Relaxed surfaces of PdNaCoO4 (Imma)

Miller indices refer to the conventional cell with roughly a = 6.2 Å, b = 5.8 Å, c = 8.5 Å. A slab's termination, or an adsorbate's site, needn't be the most stable one. Unless it was free, the lattice is the bulk crystal's, which may come from another functional.

A (001) slab (12 Co, 12 Na, 48 O and 12 Pd atoms), relaxed in r2SCAN with the first 30 atoms held:
84
Lattice="8.5123 0 0 0.5905 8.4918 0 0 0 27.58" pbc="T T F"
Na 1.285 3.184 11.663
Na 5.837 7.43 11.663
O 4.632 2.336 12.481
O 6.451 4.033 12.481
O 0.672 6.582 12.481
O 2.49 8.278 12.481
Co 0 0 12.603
Co 6.532 2.123 12.603
Co 4.551 4.246 12.603
Co 2.571 6.369 12.603
O 6.613 0.213 12.724
O 8.431 1.91 12.724
O 2.652 4.459 12.724
O 4.47 6.155 12.724
Na 3.266 1.061 13.542
Na 7.817 5.307 13.542
O 8.399 0.122 14.506
O 6.645 2.001 14.506
O 4.438 4.368 14.506
O 2.685 6.247 14.506
Pd 6.384 0 14.729
Pd 0.148 2.123 14.729
Pd 2.423 4.246 14.729
Pd 4.699 6.369 14.729
O 2.162 2.245 14.953
O 0.409 4.124 14.953
O 6.714 6.491 14.953
O 4.96 8.37 14.953
Na 5.542 3.184 15.917
Na 1.581 7.43 15.917
O 0.501 2.452 8.336
O 2.2 4.037 8.339
Na 4.566 4.23 8.262
Na 2.557 6.384 8.262
O 4.923 6.578 8.339
O 6.621 8.162 8.335
O 2.33 0.215 8.475
O 4.202 1.907 8.475
Co 2.268 2.187 8.5
Co 0.359 4.233 8.5
O 6.908 4.432 8.475
O 8.726 6.183 8.475
Co 6.764 6.381 8.499
Co 4.855 8.427 8.499
Na 7.522 1.061 9.03
O 4.116 0.121 10.295
O 2.416 2.002 10.295
O 8.697 4.394 10.295
O 6.938 6.221 10.295
Pd 2.104 -0.001 10.488
Pd 4.428 2.123 10.488
Pd 6.677 4.222 10.488
Pd 0.445 6.393 10.488
O 6.443 2.218 10.692
O 4.664 4.125 10.664
O 2.458 6.489 10.664
O 0.679 8.397 10.692
O 2.215 4.051 16.74
O 4.908 6.563 16.736
O 6.723 8.257 16.721
O 0.385 2.345 16.768
O 4.169 1.873 16.938
Co 2.294 2.136 16.864
Co 0.31 4.263 16.864
O 8.69 6.152 16.939
Co 6.818 6.366 16.855
Co 4.843 8.483 16.855
O 2.381 0.254 16.95
O 6.95 4.481 16.95
Na 7.445 0.992 17.806
Na 3.566 5.309 18.01
O 4.191 0.089 18.759
O 2.426 2.029 18.791
O 8.724 4.403 18.791
O 6.912 6.298 18.759
Pd 4.483 2.117 18.945
Pd 6.67 4.275 18.936
Pd 8.955 6.449 18.943
Pd 2.747 8.48 18.934
O 6.469 2.324 19.209
O 4.761 4.033 19.243
O 2.374 6.592 19.238
O 0.786 8.415 19.205
Na 0.368 2.329 19.779

A (110) slab (12 Co, 12 Na, 48 O and 12 Pd atoms), relaxed in r2SCAN:
84
Lattice="8.5123 0 0 0 8.5067 0 0 0 27.5576" pbc="T T F"
Na 6.47 2.364 7.794
O 0.329 2.49 8.31
O 4.715 6.776 8.327
O 2.044 4.097 8.393
O 6.331 8.481 8.398
Pd 2.292 2.164 8.54
Pd 6.634 6.502 8.537
Co 4.493 0.023 8.605
O 4.363 1.944 8.584
Co 0.26 4.299 8.588
O 6.853 4.441 8.633
O 0.19 6.205 8.63
O 2.589 0.108 8.704
Na 3.6 5.25 9.307
Na 8.05 0.816 9.403
O 4.421 0.163 10.409
O 0.148 4.381 10.393
O 2.636 1.874 10.523
O 6.937 6.152 10.516
Co 2.552 0.003 10.622
Pd 4.665 2.168 10.589
O 6.694 2.35 10.636
Co 6.786 4.275 10.574
Pd 0.45 6.383 10.624
O 2.475 6.591 10.733
O 4.89 4.169 10.796
O 0.678 8.361 10.869
Na 1.571 3.361 11.644
Na 5.824 7.599 11.633
O 6.745 4.125 12.473
O 2.494 8.382 12.546
O 4.962 2.367 12.581
O 0.727 6.591 12.644
Pd 6.974 2.121 12.678
Co 4.849 4.268 12.71
Pd 2.732 6.384 12.733
Co 0.592 8.497 12.744
O 0.475 1.898 12.818
O 7.2 0.113 12.933
O 2.962 4.385 12.918
O 4.754 6.176 12.87
Na 3.896 0.943 13.778
Na 8.074 5.196 13.78
O 0.495 0.131 14.64
O 4.769 4.367 14.624
O 7.215 1.922 14.688
O 2.981 6.151 14.739
Co 7.12 0.015 14.847
Pd 0.725 2.131 14.824
Co 2.865 4.244 14.813
O 2.729 2.337 14.913
Pd 4.995 6.374 14.88
O 0.962 4.129 15.012
O 7.007 6.62 14.977
O 5.224 8.378 15.085
Na 6.145 3.345 15.924
Na 1.886 7.615 15.914
O 2.778 4.108 16.688
O 0.982 2.337 16.825
O 7.079 8.422 16.761
Pd 3.007 2.129 16.933
Co 0.905 4.256 16.936
O 5.275 6.603 16.922
Co 5.183 0.021 16.984
O 5.032 1.899 17.042
O 0.82 6.127 17.035
Pd 7.304 6.421 16.968
O 7.548 4.416 17.149
O 3.309 0.128 17.165
Na 3.919 5.069 18.154
Na 8.369 0.996 18.251
O 5.116 0.188 18.925
O 3.267 1.952 18.928
O 0.868 4.361 18.854
Co 3.197 0.045 18.97
Pd 5.335 2.249 19.02
Co 7.476 4.276 18.953
O 7.606 6.198 18.973
Pd 1.165 6.417 19.017
O 7.254 2.523 19.231
O 5.638 4.228 19.16
O 3.128 6.744 19.248
O 1.413 8.351 19.164
Na 5.499 6.617 19.764

A (001) slab (6 Co, 6 Na, 24 O and 6 Pd atoms), relaxed in r2SCAN with the first 14 atoms held:
42
Lattice="5.8065 0 0 0 6.2244 0 0 0 26.6164" pbc="T T F"
Na 4.355 3.112 11.663
O 1.452 1.243 12.481
O 1.452 4.981 12.481
Co 0 0 12.603
Co 2.903 0 12.603
O 4.355 1.243 12.724
O 4.355 4.981 12.724
Na 1.452 3.112 13.542
O 3.07 0 14.506
O 5.64 0 14.506
Pd 4.355 1.556 14.729
Pd 4.355 4.668 14.729
O 3.07 3.112 14.953
O 5.64 3.112 14.953
Na 1.452 0 7.357
O 4.355 1.946 8.238
O 4.355 4.279 8.238
O 1.452 1.853 8.454
Co 2.963 3.112 8.46
Co 5.747 3.112 8.46
O 1.452 4.371 8.454
Na 4.355 0 9.207
O 0.177 3.112 10.263
O 2.726 3.112 10.263
Pd 1.452 1.541 10.48
Pd 1.452 4.683 10.48
O 0.156 0 10.693
O 2.747 0 10.693
Na 1.452 0 15.95
O 4.355 1.861 16.732
O 4.355 4.363 16.732
Co 2.911 3.112 16.865
Co 5.799 3.112 16.865
O 1.452 1.899 16.969
O 1.452 4.326 16.969
Na 4.355 0 17.928
O 0.149 3.112 18.771
O 2.754 3.112 18.771
Pd 1.452 1.544 18.915
Pd 1.452 4.68 18.915
O 0.266 0 19.145
O 2.637 0 19.145

A (011) slab (12 Co, 12 Na, 48 O and 12 Pd atoms), relaxed in r2SCAN:
84
Lattice="6.0171 0 0 -0.4217 10.6543 0 0 0 29.2074" pbc="T T F"
Co 1.355 0.849 7.725
Na 1.112 4.463 7.827
Na 3.877 9.466 7.774
O -0.405 10.636 8.501
O 2.703 0.135 8.584
O 1.381 2.355 8.62
O 4.207 2.6 8.845
O 2.763 5.304 8.891
O 4.182 7.726 8.94
O 1.012 7.819 8.867
O 5.582 5.407 8.968
Co 2.819 1.713 9.8
Pd 5.758 1.705 9.777
Pd 0.966 9.614 9.787
Pd 4.182 4.367 9.865
Pd 2.588 6.999 9.872
Co 5.569 6.983 9.853
O 1.351 0.809 10.674
O 4.153 6.143 10.836
O 4.2 1.083 10.891
O 2.916 3.17 10.959
O 5.469 3.244 11.021
O 0.992 6.462 11.027
O -0.254 8.565 10.965
O 2.22 8.676 11.02
Na 1.217 4.391 11.415
Na 4.028 9.687 11.52
Co 4.193 2.505 12.204
Co 0.981 7.892 12.24
Na 1.162 0.7 12.818
Na 3.948 6.02 12.955
O 2.934 1.75 13.409
O 4.177 3.945 13.441
O 5.731 7.122 13.445
O 5.459 1.82 13.457
O 2.24 7.201 13.503
O 0.951 9.328 13.517
O 1.018 4.251 13.625
O 3.81 9.575 13.678
Pd 4.205 0.723 14.604
Pd 2.591 3.373 14.575
Co 5.61 3.371 14.573
Pd 0.985 6.05 14.604
Co 2.377 8.729 14.635
Pd 5.396 8.727 14.633
O 4.177 2.524 15.529
O 0.953 7.849 15.582
O 1.019 2.772 15.691
O 5.747 4.899 15.704
O 2.257 4.978 15.763
O 3.81 8.154 15.766
O 2.528 10.279 15.75
O 5.054 10.35 15.798
Na 4.039 6.079 16.252
Na 1.23 0.745 16.389
Co 0.989 4.208 16.968
Co 3.794 9.595 17.004
Na 3.959 2.413 17.688
Na 0.753 7.709 17.792
O 5.768 3.424 18.188
O 2.224 3.535 18.242
O 0.978 5.638 18.18
O 2.518 8.856 18.187
O 5.072 8.93 18.249
O 4.209 0.363 18.316
O 3.834 5.956 18.371
O 1.041 0.637 18.534
Pd 5.399 5.1 19.335
Pd 3.805 7.733 19.343
Pd 1.004 2.486 19.42
Co 2.418 5.116 19.355
Pd 2.229 10.395 19.431
Co 5.169 10.387 19.408
O 2.406 6.693 20.239
O 0.958 4.281 20.34
O 3.805 4.373 20.267
O 5.224 6.796 20.317
O 3.78 9.5 20.363
O 5.706 1.31 20.624
O 0.589 9.745 20.588
O 2.375 1.463 20.707
Na 4.11 2.634 21.433
Na 0.859 7.637 21.38
Co 1.037 0.597 21.482

A (121) slab (10 Co, 10 Na, 40 O and 10 Pd atoms), relaxed in r2SCAN with the first 27 atoms held:
70
Lattice="6.0171 0 0 -2.7937 10.1637 0 0 0 27.3163" pbc="T T F"
O 3.083 3.067 11.349
O 0.561 3.103 11.433
O -1.008 8.341 11.361
Pd 1.817 1.578 11.899
O 0.55 0.09 12.45
O 3.072 0.054 12.365
O 1.847 4.979 12.437
O -1.008 5.128 12.738
Na 2.064 7.071 12.878
Co 0.418 3.927 13.156
Pd 3.426 3.927 13.156
Co -0.979 9.009 13.156
Na 4.789 0.782 13.434
O 1.843 2.726 13.574
O 5.005 2.874 13.875
O 0.286 7.763 13.863
O 3.78 7.8 13.947
Pd -0.981 6.275 14.413
O 0.274 4.751 14.879
O 3.769 4.787 14.963
O -0.951 9.676 14.951
O 2.212 9.824 15.252
Na 2.06 1.604 15.392
Co 5.034 3.542 15.67
Pd 0.629 8.623 15.67
Co 3.637 8.623 15.67
Na 1.991 5.479 15.947
O 0.518 10.098 7.059
Na -1.083 8.138 7.405
O -1.395 5.898 7.696
O 1.786 5.967 7.747
Na 2.446 1.63 8.233
Pd 0.145 4.784 8.187
Co 3.238 4.831 8.248
Co 1.585 9.606 8.231
O 4.573 3.626 8.438
O 1.792 3.648 8.807
O 3.077 8.527 8.832
O 0.47 8.435 9.035
Pd 1.82 7.031 9.451
O 4.618 0.255 9.881
O 3.058 5.507 9.915
O 0.584 5.525 10.016
O 1.801 0.463 10.18
Na 4.915 2.431 10.218
Pd -2.583 9.401 10.635
Co 1.813 4.293 10.651
Co 0.398 9.382 10.676
Na -1.216 6.272 10.876
O 1.855 8.22 11.114
O -0.955 7.399 16.118
O 0.239 2.288 16.33
O 2.239 7.595 16.361
O 3.785 2.33 16.457
Pd 5.022 0.803 16.947
O -0.947 4.206 17.419
O -2.468 9.487 17.374
O 0.983 9.468 17.509
O 2.123 4.28 17.701
Pd 0.625 3.085 18.139
Co 2.313 8.173 18.103
Co 3.599 3.163 18.193
Na -0.832 6.331 18.22
O 5.027 1.924 18.635
O 2.223 2.091 18.712
O 1.118 7.059 18.792
Na -0.829 9.93 18.901
Pd 2.576 5.772 18.98
O 3.495 7.57 19.274
O 3.767 4.366 19.501

A (013) slab (20 Co, 20 Na, 80 O and 20 Pd atoms), relaxed in r2SCAN:
140
Lattice="10.1802 0 0 3.8057 11.8528 0 0 0 27.5599" pbc="T T F"
O 7.085 1.015 7.846
Co 4.025 11.783 7.787
O 3.682 3.906 7.881
Na 4.965 1.811 8.045
O 4.354 6.548 7.998
O 1.738 0.714 8.062
O 8.744 6.976 8.082
Na 6.581 7.567 8.096
O 4.823 10.266 8.066
O 9.566 10.046 8.316
O 7.694 4.018 8.38
Pd 8.479 2.168 8.622
Pd 11.294 11.095 8.601
Na 1.858 2.884 8.713
Co 4.514 5.063 8.714
Pd 9.329 5.205 8.729
Pd 10.218 8.13 8.713
Na 3.546 8.489 8.713
Co 6.309 11.069 8.83
O 9.211 0.291 8.978
O 10.927 6.319 8.969
O 9.997 3.357 9.401
O 11.801 9.262 9.4
O 7.109 9.471 9.441
O 4.092 0.052 9.462
O 6.135 5.835 9.544
O 5.386 3.449 9.593
Co 8.757 10.287 10.007
Co 6.936 4.278 10.097
O 3.791 5.292 10.401
O 9.63 8.718 10.533
O 5.649 11.277 10.512
O 8.577 5.057 10.579
O 10.363 10.987 10.62
O 7.856 2.764 10.663
Na 11.936 5.98 10.839
O 4.48 8.338 10.807
O 2.623 2.456 10.853
Na 9.988 0.062 10.978
Co 9.406 3.53 11.241
Pd 5.234 6.484 11.242
Pd 6.146 9.446 11.234
Co 11.209 9.466 11.223
Pd 3.326 0.593 11.264
Pd 4.304 3.513 11.28
Na 6.761 1.1 11.401
Na 8.642 7.03 11.391
O 7.793 10.562 11.65
O 5.934 4.639 11.728
O 4.81 1.725 12.043
O 10.204 1.965 11.984
O 10.981 4.356 11.984
O 6.682 7.656 11.996
O 12.039 7.874 11.953
O 12.794 10.258 11.954
Co 1.682 2.745 12.513
Co 3.532 8.656 12.468
O 8.739 3.737 13.019
O 4.448 7.079 13.004
O 5.194 9.425 13.012
O 10.596 9.667 13.032
O 2.581 1.148 13.056
O 3.339 3.499 13.056
O 7.572 0.85 13.431
O 9.446 6.76 13.401
Na 8.637 10.314 13.605
Na 6.798 4.345 13.664
Co 4.162 1.937 13.802
Pd 9.253 1.941 13.79
Pd 10.184 4.902 13.78
Co 6.026 7.867 13.758
Pd 11.115 7.863 13.77
Pd 12.087 10.828 13.78
Na 3.389 5.459 13.895
Na 5.356 11.342 13.955
O 12.795 8.953 14.129
O 10.922 3.044 14.159
O 9.772 0.136 14.528
O 4.993 0.379 14.548
O 11.629 6.067 14.541
O 6.849 6.305 14.504
O 7.606 8.656 14.504
O 5.739 2.724 14.556
Co 8.505 7.059 15.047
Co 6.656 1.148 15.092
O 5.378 8.078 15.517
O 8.329 1.93 15.607
O 3.505 2.148 15.563
O 9.386 5.447 15.576
O 10.163 7.838 15.576
O 11.379 11.398 15.606
O 4.254 5.165 15.832
O 6.2 11.094 15.91
Na 1.545 2.773 16.168
Na 3.426 8.704 16.159
Co 9.159 0.338 16.337
Pd 4.041 0.358 16.326
Pd 4.953 3.319 16.318
Pd 5.884 6.291 16.28
Co 10.961 6.274 16.319
Pd 6.862 9.21 16.296
Na 10.379 9.742 16.582
Na 8.431 3.824 16.721
O 7.564 7.348 16.707
O 5.707 1.466 16.752
O 2.331 7.039 16.897
O 3.63 10.67 16.94
O 0.557 1.086 17.027
O 1.61 4.747 16.98
O 8.344 10.38 17.047
O 6.396 4.512 17.159
Co 3.251 5.526 17.463
Co 5.236 11.37 17.553
O 4.052 3.969 18.016
O 4.801 6.355 17.967
O 3.078 0.333 18.119
O 6.095 9.752 18.098
O 8.566 0.542 18.16
O 10.371 6.446 18.159
O 9.441 3.485 18.591
O 11.156 9.513 18.582
Co 7.684 10.588 18.73
Na 6.641 1.315 18.847
Pd 10.15 1.674 18.846
Pd 11.039 4.599 18.831
Co 5.673 4.741 18.846
Na 8.33 6.92 18.847
Pd 11.889 7.636 18.938
Pd 12.879 10.562 18.959
O 2.493 5.786 19.18
O 4.427 11.611 19.244
Na 3.606 2.236 19.464
O 1.443 2.828 19.478
Na 5.223 7.993 19.515
O 8.449 9.09 19.498
O 9.17 11.39 19.494
O 5.833 3.256 19.562
O 6.505 5.898 19.679
O 3.102 8.789 19.713
Co 9.968 9.874 19.773
